Relaxed point defects in SiC (P63mc)

Each is one defect in a periodic cell, named by the atoms that it adds and removes. Nearby atoms may have rearranged, and its site needn't be the most stable one. Unless it was free, the lattice is the bulk crystal's, which may come from another functional.

Cr in place of one Si atom (C72CrSi71, atomic moments summing to 1.8 μB), relaxed in r2SCAN:
144
Lattice="9.237 0 0 4.6185 7.9994 0 0 0 20.1366" pbc="T T T"
Si 6.153 5.328 -0.001
Si 9.233 5.327 0
Si 7.693 7.995 0
Si 10.773 7.995 0.001
C 1.593 2.696 1.866
C 4.62 2.666 1.887
C 7.647 2.69 1.867
C 6.158 5.332 1.888
C 9.236 5.332 1.89
C 12.316 5.334 1.886
C 4.616 7.945 1.866
C 7.696 7.997 1.89
C 10.769 7.994 1.891
Si 3.09 1.771 2.525
Si 6.157 1.77 2.52
Cr 9.249 1.787 2.512
Si 4.622 4.448 2.516
Si 7.696 4.453 2.518
Si 10.778 4.457 2.524
Si 6.163 7.106 2.518
Si 9.236 7.11 2.519
Si 12.312 7.114 2.518
C 3.089 1.78 4.41
C 6.164 1.781 4.407
C 4.623 4.449 4.404
C 7.703 4.449 4.407
C 10.783 4.454 4.409
C 6.164 7.115 4.407
C 9.243 7.115 4.408
C 12.32 7.116 4.406
C 9.244 1.785 4.468
Si 1.555 0.893 5.045
Si 4.63 0.896 5.043
Si 7.702 0.893 5.045
Si 3.087 3.563 5.038
Si 6.166 3.562 5.038
Si 9.247 3.572 5.045
Si 4.626 6.23 5.037
Si 7.705 6.228 5.04
Si 10.786 6.231 5.043
C 1.556 0.897 6.94
C 4.631 0.899 6.935
C 7.707 0.899 6.941
C 3.091 3.566 6.932
C 6.171 3.566 6.933
C 9.249 3.571 6.941
C 4.631 6.233 6.931
C 7.709 6.233 6.933
C 10.789 6.234 6.936
Si 3.09 1.786 7.561
Si 6.167 1.786 7.56
Si 9.247 1.786 7.557
Si 4.628 4.453 7.556
Si 7.706 4.454 7.561
Si 10.787 4.454 7.56
Si 6.168 7.118 7.56
Si 9.246 7.119 7.56
Si 12.326 7.119 7.56
C 3.087 1.784 9.447
C 6.164 1.785 9.447
C 9.244 1.784 9.446
C 4.626 4.45 9.444
C 7.703 4.451 9.448
C 10.784 4.451 9.447
C 6.165 7.116 9.447
C 9.243 7.117 9.447
C 12.323 7.116 9.447
Si 0.005 0.004 10.071
Si 3.083 0.004 10.072
Si 6.163 0.004 10.071
Si 1.544 2.67 10.071
Si 4.623 2.671 10.073
Si 7.702 2.67 10.071
Si 3.084 5.337 10.072
Si 6.161 5.337 10.073
Si 9.241 5.336 10.071
C 0.001 0 11.958
C 3.08 0 11.96
C 6.158 0 11.959
C 1.54 2.666 11.959
C 4.619 2.667 11.96
C 7.698 2.667 11.959
C 3.08 5.333 11.959
C 6.159 5.333 11.96
C 9.237 5.333 11.959
Si 1.537 0.886 12.583
Si 4.616 0.886 12.584
Si 7.695 0.886 12.582
Si 3.076 3.553 12.582
Si 6.156 3.553 12.583
Si 9.234 3.553 12.582
Si 4.616 6.22 12.583
Si 7.695 6.219 12.584
Si 10.774 6.219 12.583
C 1.534 0.883 14.47
C 4.613 0.883 14.471
C 7.692 0.883 14.469
C 3.073 3.549 14.469
C 6.153 3.549 14.47
C 9.232 3.549 14.469
C 4.613 6.217 14.469
C 7.692 6.216 14.471
C 10.771 6.216 14.469
Si 3.071 1.769 15.1
Si 6.15 1.769 15.1
Si 9.228 1.769 15.1
Si 4.61 4.436 15.097
Si 7.69 4.436 15.1
Si 10.768 4.436 15.099
Si 6.15 7.103 15.101
Si 9.229 7.102 15.102
Si 12.307 7.102 15.099
C 3.068 1.766 16.993
C 6.145 1.766 16.993
C 9.225 1.766 16.993
C 4.606 4.433 16.987
C 7.686 4.433 16.993
C 10.765 4.433 16.992
C 6.147 7.099 16.993
C 9.225 7.099 16.996
C 12.304 7.098 16.992
Si 1.531 0.88 17.616
Si 4.61 0.88 17.62
Si 7.687 0.878 17.614
Si 3.072 3.547 17.613
Si 6.147 3.548 17.613
Si 9.229 3.547 17.615
Si 4.61 6.211 17.613
Si 7.689 6.213 17.62
Si 10.768 6.213 17.62
C 1.533 0.881 19.504
C 4.611 0.882 19.51
C 7.688 0.881 19.5
C 9.228 3.549 19.503
C 3.076 3.551 19.498
C 6.148 3.552 19.498
C 4.613 6.211 19.498
C 7.69 6.214 19.509
C 10.769 6.215 19.509
Si 1.538 2.664 20.118
Si 4.616 2.663 20.132
Si 7.69 2.66 20.124
Si 12.313 5.33 20.132
Si 13.848 7.993 20.124

Cr in place of one Si atom (C72CrSi71, charge -2, atomic moments summing to 2.7 μB), loosely relaxed in r2SCAN:
144
Lattice="9.237 0 0 4.6185 7.9994 0 0 0 20.1366" pbc="T T T"
Si 1.538 2.664 0.002
Si 4.614 2.664 0.002
Si 7.695 2.667 0.016
Si 3.078 5.323 0.006
Si 6.151 5.323 0.015
Si 9.233 5.325 0.012
Si 4.619 7.991 0.02
Si 7.691 7.994 0.013
Si 10.779 7.996 0.014
C 1.614 2.717 1.835
C 6.164 0.002 1.901
C 4.617 2.664 1.891
C 7.622 2.736 1.854
C 6.162 5.334 1.9
C 9.234 5.341 1.893
C 12.313 5.332 1.894
C 4.635 7.894 1.862
C 7.699 7.994 1.896
Si 3.068 1.779 2.507
Si 6.172 1.793 2.514
Cr 9.246 1.788 2.513
Si 7.7 4.438 2.512
Si 10.771 4.438 2.506
Si 4.626 4.451 2.511
Si 6.149 7.113 2.516
Si 9.242 7.116 2.512
Si 12.338 7.112 2.516
C 3.079 1.78 4.407
C 6.163 1.782 4.412
C 4.622 4.449 4.407
C 7.703 4.455 4.411
C 10.776 4.45 4.406
C 6.167 7.111 4.414
C 9.243 7.118 4.409
C 12.318 7.115 4.413
C 9.235 1.775 4.538
Si 1.534 0.894 5.035
Si 4.625 0.902 5.028
Si 7.712 0.899 5.046
Si 3.081 3.562 5.025
Si 6.17 3.565 5.028
Si 9.238 3.553 5.031
Si 4.628 6.233 5.029
Si 7.703 6.229 5.031
Si 10.787 6.228 5.029
C 1.564 0.899 6.949
C 4.63 0.905 6.931
C 3.09 3.571 6.931
C 6.172 3.571 6.933
C 9.25 3.587 6.946
C 4.631 6.239 6.935
C 7.711 6.239 6.934
C 10.788 6.238 6.932
C 7.699 0.899 6.953
Si 9.248 1.793 7.538
Si 4.628 4.457 7.549
Si 9.247 7.125 7.55
Si 3.09 1.789 7.555
Si 6.165 1.789 7.556
Si 7.711 4.46 7.552
Si 10.784 4.46 7.553
Si 6.172 7.125 7.554
Si 12.322 7.123 7.556
C 3.089 1.79 9.448
C 6.163 1.79 9.447
C 9.245 1.789 9.44
C 4.626 4.454 9.442
C 7.703 4.455 9.445
C 10.787 4.455 9.447
C 6.166 7.119 9.447
C 9.245 7.121 9.443
C 12.324 7.118 9.447
Si 3.084 0.007 10.065
Si 6.165 0.008 10.066
Si 9.24 0.008 10.066
Si 1.545 2.674 10.065
Si 4.625 2.675 10.068
Si 7.701 2.673 10.065
Si 3.087 5.34 10.069
Si 6.16 5.339 10.069
Si 9.242 5.34 10.064
C 0.001 0.002 11.954
C 3.079 0.001 11.955
C 6.159 0.001 11.956
C 1.539 2.667 11.955
C 4.619 2.667 11.958
C 7.699 2.667 11.954
C 3.08 5.333 11.958
C 6.158 5.334 11.956
C 9.238 5.333 11.955
Si 1.536 0.886 12.582
Si 4.615 0.885 12.582
Si 7.698 0.888 12.579
Si 3.075 3.551 12.581
Si 6.159 3.553 12.577
Si 9.234 3.552 12.582
Si 4.618 6.222 12.577
Si 7.695 6.219 12.581
Si 10.773 6.219 12.582
C 1.534 0.88 14.468
C 4.613 0.879 14.467
C 7.692 0.88 14.467
C 3.072 3.546 14.465
C 6.153 3.545 14.463
C 9.232 3.546 14.468
C 4.612 6.215 14.463
C 7.692 6.213 14.467
C 10.771 6.214 14.467
Si 3.072 1.765 15.104
Si 6.148 1.765 15.105
Si 9.228 1.766 15.105
Si 4.609 4.432 15.095
Si 7.688 4.432 15.102
Si 10.768 4.433 15.104
Si 6.149 7.098 15.103
Si 9.228 7.098 15.106
Si 12.306 7.098 15.105
C 3.067 1.759 16.991
C 6.145 1.759 16.992
C 9.224 1.76 16.994
C 4.606 4.427 16.974
C 7.683 4.427 16.989
C 10.764 4.428 16.991
C 6.145 7.092 16.99
C 9.223 7.092 16.996
C 12.303 7.094 16.992
Si 1.53 0.873 17.631
Si 4.61 0.875 17.633
Si 7.687 0.874 17.635
Si 3.076 3.544 17.619
Si 6.142 3.543 17.622
Si 9.226 3.544 17.628
Si 4.608 6.202 17.623
Si 7.685 6.206 17.631
Si 10.769 6.207 17.632
C 1.535 0.878 19.504
C 4.613 0.878 19.514
C 7.694 0.881 19.51
C 3.079 3.549 19.487
C 6.145 3.547 19.491
C 9.23 3.552 19.5
C 4.611 6.206 19.494
C 7.688 6.211 19.512
C 10.77 6.214 19.513

Cr in place of one Si atom (C72CrSi71, charge -1, atomic moments summing to 2.3 μB), loosely relaxed in r2SCAN:
144
Lattice="9.237 0 0 4.6185 7.9994 0 0 0 20.1366" pbc="T T T"
Si 3.068 0 0.007
Si 6.158 0 0.007
Si 9.231 0.004 0.013
Si 3.078 5.329 -0.002
Si 6.15 5.328 0.002
Si 9.232 5.33 0.004
C 1.599 2.72 1.84
C 7.636 2.718 1.838
C 3.073 0.001 1.896
C 6.158 0 1.895
C 4.619 2.667 1.886
C 6.157 5.336 1.889
C 9.235 5.341 1.89
C 12.316 5.336 1.888
C 4.616 7.921 1.874
Si 3.075 1.784 2.517
Si 6.171 1.785 2.513
Cr 9.245 1.791 2.523
Si 4.623 4.45 2.512
Si 7.693 4.448 2.502
Si 10.78 4.454 2.509
Si 6.148 7.109 2.52
Si 9.237 7.118 2.514
Si 12.325 7.114 2.522
C 3.084 1.776 4.41
C 6.168 1.776 4.409
C 4.625 4.446 4.406
C 7.71 4.446 4.403
C 10.777 4.447 4.407
C 6.168 7.109 4.416
C 9.242 7.114 4.408
C 12.317 7.109 4.416
C 9.248 1.759 4.529
Si 4.629 0.897 5.032
Si 7.712 0.889 5.048
Si 3.085 3.558 5.03
Si 6.172 3.558 5.028
Si 9.246 3.551 5.046
Si 4.627 6.228 5.034
Si 7.706 6.223 5.035
Si 10.784 6.225 5.035
Si 1.547 0.887 5.051
C 4.632 0.898 6.933
C 3.092 3.564 6.933
C 6.172 3.564 6.932
C 9.25 3.571 6.949
C 4.631 6.232 6.936
C 7.711 6.228 6.935
C 10.788 6.23 6.935
C 1.566 0.89 6.955
C 7.699 0.892 6.952
Si 9.248 1.78 7.546
Si 3.092 1.783 7.558
Si 6.166 1.783 7.558
Si 4.629 4.451 7.552
Si 7.708 4.451 7.556
Si 10.786 4.452 7.556
Si 6.171 7.115 7.558
Si 9.247 7.117 7.552
Si 12.323 7.116 7.558
C 3.089 1.786 9.45
C 6.164 1.786 9.449
C 9.245 1.783 9.444
C 4.626 4.449 9.446
C 7.704 4.45 9.448
C 10.785 4.45 9.448
C 6.166 7.114 9.45
C 9.245 7.117 9.444
C 12.323 7.114 9.45
Si 0.005 0.003 10.068
Si 3.084 0.004 10.068
Si 6.163 0.004 10.068
Si 1.544 2.669 10.068
Si 4.624 2.671 10.072
Si 7.703 2.669 10.068
Si 3.085 5.336 10.07
Si 6.162 5.335 10.071
Si 9.242 5.336 10.068
C 0.001 0.001 11.957
C 3.079 0.001 11.958
C 6.159 0.001 11.958
C 1.54 2.666 11.958
C 4.619 2.667 11.96
C 7.699 2.666 11.958
C 3.08 5.332 11.959
C 6.159 5.332 11.959
C 9.238 5.333 11.957
Si 1.537 0.886 12.583
Si 4.616 0.886 12.583
Si 7.696 0.886 12.583
Si 3.076 3.552 12.583
Si 6.157 3.552 12.582
Si 9.235 3.552 12.584
Si 4.617 6.22 12.581
Si 7.695 6.219 12.582
Si 10.774 6.22 12.582
C 1.534 0.884 14.469
C 4.613 0.882 14.468
C 7.692 0.884 14.468
C 3.072 3.549 14.466
C 6.154 3.549 14.465
C 9.231 3.55 14.469
C 4.613 6.218 14.464
C 7.692 6.217 14.467
C 10.771 6.217 14.467
Si 3.071 1.769 15.103
Si 6.149 1.769 15.103
Si 9.229 1.769 15.105
Si 4.61 4.437 15.094
Si 7.688 4.437 15.102
Si 10.769 4.437 15.102
Si 6.15 7.102 15.102
Si 9.228 7.102 15.104
Si 12.308 7.102 15.103
C 3.067 1.765 16.991
C 6.144 1.765 16.99
C 9.224 1.767 16.993
C 4.606 4.435 16.974
C 7.684 4.434 16.988
C 10.765 4.434 16.988
C 6.146 7.1 16.99
C 9.224 7.098 16.994
C 12.303 7.1 16.99
Si 1.531 0.88 17.627
Si 4.609 0.88 17.628
Si 7.686 0.88 17.626
Si 3.075 3.549 17.614
Si 6.142 3.549 17.614
Si 9.227 3.551 17.621
Si 4.609 6.21 17.618
Si 7.686 6.213 17.626
Si 10.768 6.213 17.626
C 1.532 0.888 19.505
C 4.61 0.881 19.512
C 7.689 0.887 19.504
C 3.078 3.553 19.486
C 6.143 3.552 19.485
C 9.229 3.559 19.494
C 4.611 6.216 19.494
C 7.689 6.217 19.51
C 10.77 6.218 19.51
Si 4.614 2.668 20.13
Si 7.696 2.672 20.134
Si 10.769 2.674 20.132

Cr in place of one Si atom (C72CrSi71, charge +1, atomic moments summing to 1 μB), relaxed in r2SCAN:
144
Lattice="9.237 0 0 4.6185 7.9994 0 0 0 20.1366" pbc="T T T"
Si 4.615 2.663 0.016
Si 7.693 2.664 0.012
Si 10.773 2.663 0.01
Si 6.155 5.33 0.016
Si 9.233 5.331 0.015
Si 12.313 5.33 0.016
Si 4.616 7.994 0.012
Si 7.696 7.994 0.015
Si 10.769 7.993 0.016
C 0 0 1.894
C 3.079 0 1.896
C 6.159 0 1.897
C 1.54 2.666 1.893
C 4.619 2.666 1.896
C 7.698 2.666 1.893
C 3.079 5.333 1.897
C 6.159 5.333 1.897
C 9.238 5.332 1.896
Si 3.082 1.781 2.523
Si 6.162 1.781 2.523
Si 9.24 1.78 2.52
Si 4.622 4.447 2.523
Si 7.701 4.446 2.523
Si 10.78 4.446 2.523
Si 6.161 7.113 2.523
Si 9.24 7.113 2.523
Si 12.32 7.113 2.523
C 3.086 1.783 4.407
C 6.165 1.784 4.407
C 9.244 1.783 4.405
C 4.626 4.45 4.407
C 7.705 4.45 4.407
C 10.783 4.45 4.407
C 6.165 7.116 4.407
C 9.244 7.116 4.408
C 12.323 7.116 4.407
Si 1.549 0.897 5.035
Si 4.628 0.898 5.036
Si 7.708 0.897 5.035
Si 3.089 3.563 5.036
Si 6.168 3.564 5.036
Si 9.247 3.563 5.036
Si 4.628 6.23 5.036
Si 7.707 6.23 5.037
Si 10.787 6.23 5.036
C 1.553 0.901 6.929
C 4.633 0.901 6.93
C 7.711 0.901 6.93
C 3.093 3.567 6.93
C 6.172 3.567 6.931
C 9.251 3.567 6.93
C 4.632 6.234 6.931
C 7.712 6.234 6.931
C 10.79 6.234 6.931
Si 3.09 1.787 7.548
Si 6.169 1.787 7.549
Si 9.248 1.787 7.547
Si 7.708 4.453 7.549
Si 10.788 4.454 7.548
Si 6.169 7.12 7.549
Si 9.249 7.121 7.55
Si 12.327 7.12 7.549
Si 4.629 4.453 7.55
C 3.089 1.785 9.441
C 6.166 1.785 9.442
C 9.246 1.785 9.441
C 4.627 4.452 9.443
C 7.707 4.452 9.442
C 10.785 4.453 9.441
C 6.167 7.118 9.442
C 9.247 7.119 9.445
C 12.325 7.118 9.442
Si 0.006 0.004 10.056
Si 3.085 0.005 10.059
Si 6.166 0.006 10.061
Si 1.548 2.673 10.053
Si 4.625 2.672 10.062
Si 7.702 2.671 10.056
Si 3.086 5.338 10.063
Si 6.164 5.338 10.062
Si 9.243 5.338 10.059
C 1.546 2.67 11.95
C 0.002 0.001 11.957
C 3.083 0 11.958
C 6.16 0.001 11.964
C 4.621 2.668 11.959
C 7.698 2.668 11.955
C 3.082 5.335 11.96
C 6.161 5.334 11.958
C 9.239 5.337 11.958
Si 1.538 0.892 12.554
Si 4.616 0.891 12.581
Si 7.701 0.891 12.558
Si 3.082 3.556 12.58
Si 6.155 3.556 12.579
Si 9.239 3.55 12.552
Si 4.618 6.218 12.578
Si 7.696 6.22 12.578
Si 10.778 6.217 12.581
C 1.558 0.901 14.46
C 4.611 0.883 14.476
C 7.662 0.868 14.489
C 3.083 3.557 14.476
C 6.155 3.554 14.474
C 9.255 3.558 14.457
C 4.616 6.218 14.474
C 7.696 6.218 14.47
C 10.769 6.214 14.475
Si 3.086 1.793 15.127
Si 6.131 1.791 15.127
Cr 9.219 1.762 15.108
Si 4.616 4.441 15.114
Si 7.675 4.442 15.118
Si 10.792 4.437 15.125
Si 6.147 7.086 15.118
Si 9.23 7.103 15.117
Si 12.314 7.076 15.125
C 3.069 1.769 17.009
C 6.139 1.771 17.009
C 9.221 1.763 17.008
C 4.607 4.433 17.005
C 7.683 4.438 17.001
C 10.767 4.434 17.008
C 6.148 7.095 17.001
C 9.226 7.1 17.006
C 12.304 7.092 17.008
Si 1.55 0.862 17.634
Si 4.607 0.878 17.643
Si 7.66 0.863 17.639
Si 3.072 3.549 17.645
Si 6.146 3.551 17.643
Si 9.222 3.572 17.632
Si 4.611 6.209 17.643
Si 7.692 6.215 17.639
Si 10.764 6.212 17.642
C 1.532 0.882 19.514
C 4.612 0.882 19.521
C 7.692 0.883 19.515
C 3.073 3.55 19.521
C 9.23 3.548 19.513
C 6.152 3.55 19.521
C 4.613 6.215 19.52
C 7.691 6.215 19.517
C 10.77 6.215 19.52
